Relaxed crystal structures

HgZn2S3 (Cc), relaxed in r2SCAN+rVV10:
{"group": "Cc", "cell": {"a": 6.775, "b": 11.789, "c": 6.749, "beta": 109}, "sites": [["Hg", "4a", 0, 0.0873, 0], ["Zn", "4a", 0.0026, 0.4171, 0.0056], ["Zn", "4a", 0.0038, 0.2548, 0.5073], ["S", "4a", 0.1041, 0.4185, 0.3711], ["S", "4a", 0.1393, 0.2641, 0.8739], ["S", "4a", 0.1421, 0.0958, 0.3988]]}
